Relaxed surfaces of TaMnSb (P4/nmm)

Miller indices refer to the conventional cell with roughly a = 4.1 Å, c = 7.0 Å. A slab's termination, or an adsorbate's site, needn't be the most stable one. Unless it was free, the lattice is the bulk crystal's, which may come from another functional.

A (001) slab with Sb6Ta4 beyond the crystal's formula (Mn8Sb14Ta12), relaxed in r2SCAN:
34
Lattice="4.0813 0 0 0 8.1627 0 0 0 38.7944" pbc="T T F"
Sb 3.061 1.021 10.087
Sb 1.02 3.364 10.251
Sb 1.02 6.84 10.251
Ta 1.02 1.021 12.354
Ta 3.061 3.076 12.39
Ta 3.061 7.129 12.391
Ta 1.02 5.102 12.453
Sb 3.061 1.022 14.48
Mn 1.02 3.029 14.507
Sb 3.061 5.103 14.512
Mn 1.02 7.177 14.506
Mn 3.061 1.029 17.258
Sb 1.02 3.069 17.31
Mn 3.061 5.11 17.275
Sb 1.02 7.152 17.309
Ta 1.02 1.026 19.412
Ta 3.061 3.067 19.412
Ta 1.02 5.114 19.413
Ta 3.061 7.155 19.413
Sb 3.061 1.029 21.516
Sb 3.061 5.112 21.515
Mn 1.02 3.071 21.55
Mn 1.02 7.152 21.567
Mn 3.061 1.002 24.32
Sb 1.02 3.076 24.313
Mn 3.061 5.15 24.318
Sb 1.02 7.157 24.345
Ta 1.02 1.05 26.434
Ta 3.061 3.077 26.372
Ta 1.02 5.103 26.435
Ta 3.061 7.158 26.472
Sb 3.061 1.338 28.574
Sb 3.061 4.815 28.575
Sb 1.02 7.157 28.739

A (001) slab with Sb4Ta2 beyond the crystal's formula (Mn10Sb14Ta12), relaxed in r2SCAN:
36
Lattice="4.0813 0 0 0 8.1627 0 0 0 38.7944" pbc="T T F"
Sb 3.061 1.048 10.224
Sb 1.02 3.347 10.285
Sb 1.02 6.913 10.287
Mn 3.061 5.129 10.529
Ta 1.02 1.048 12.429
Ta 3.061 3.104 12.489
Ta 3.061 7.153 12.49
Ta 1.02 5.128 12.581
Sb 3.061 1.047 14.563
Mn 1.02 3.043 14.599
Sb 3.061 5.129 14.636
Mn 1.02 7.216 14.598
Mn 3.061 1.047 17.334
Sb 1.02 3.088 17.383
Mn 3.061 5.129 17.374
Sb 1.02 7.17 17.383
Ta 1.02 1.044 19.489
Ta 3.061 3.085 19.49
Ta 1.02 5.132 19.492
Ta 3.061 7.173 19.493
Sb 3.061 1.047 21.599
Mn 1.02 3.088 21.608
Sb 3.061 5.129 21.598
Mn 1.02 7.17 21.648
Sb 1.02 3.088 24.346
Mn 3.061 1.001 24.384
Mn 3.061 5.174 24.383
Sb 1.02 7.169 24.418
Ta 3.061 3.088 26.4
Ta 1.02 1.063 26.492
Ta 1.02 5.112 26.492
Ta 3.061 7.168 26.553
Mn 1.02 3.087 28.452
Sb 3.061 1.304 28.695
Sb 3.061 4.87 28.696
Sb 1.02 7.169 28.758

A (001) slab with Sb2Ta2 beyond the crystal's formula (Mn10Sb12Ta12), relaxed in r2SCAN:
34
Lattice="4.0813 0 0 0 8.1627 0 0 0 33.255" pbc="T T F"
Mn 3.061 1.02 7.505
Sb 1.02 3.086 7.485
Sb 1.02 7.116 7.485
Ta 1.02 1.02 9.646
Ta 3.061 3.054 9.596
Ta 1.02 5.101 9.553
Ta 3.061 7.148 9.596
Sb 3.061 1.02 11.719
Mn 1.02 3.083 11.728
Sb 3.061 5.102 11.663
Mn 1.02 7.121 11.728
Mn 3.061 1.025 14.489
Sb 1.02 3.065 14.533
Mn 3.061 5.105 14.466
Sb 1.02 7.146 14.533
Ta 1.02 1.026 16.63
Ta 3.061 3.067 16.632
Ta 1.02 5.104 16.628
Ta 3.061 7.145 16.629
Sb 3.061 1.024 18.726
Sb 3.061 5.106 18.726
Mn 1.02 3.066 18.794
Mn 1.02 7.146 18.77
Mn 3.061 1.043 21.531
Mn 3.061 5.081 21.531
Sb 1.02 7.143 21.54
Sb 1.02 3.062 21.597
Ta 3.061 7.143 23.613
Ta 1.02 1.014 23.664
Ta 3.061 3.061 23.707
Ta 1.02 5.109 23.664
Sb 3.061 1.046 25.774
Sb 3.061 5.076 25.774
Mn 1.02 7.143 25.755
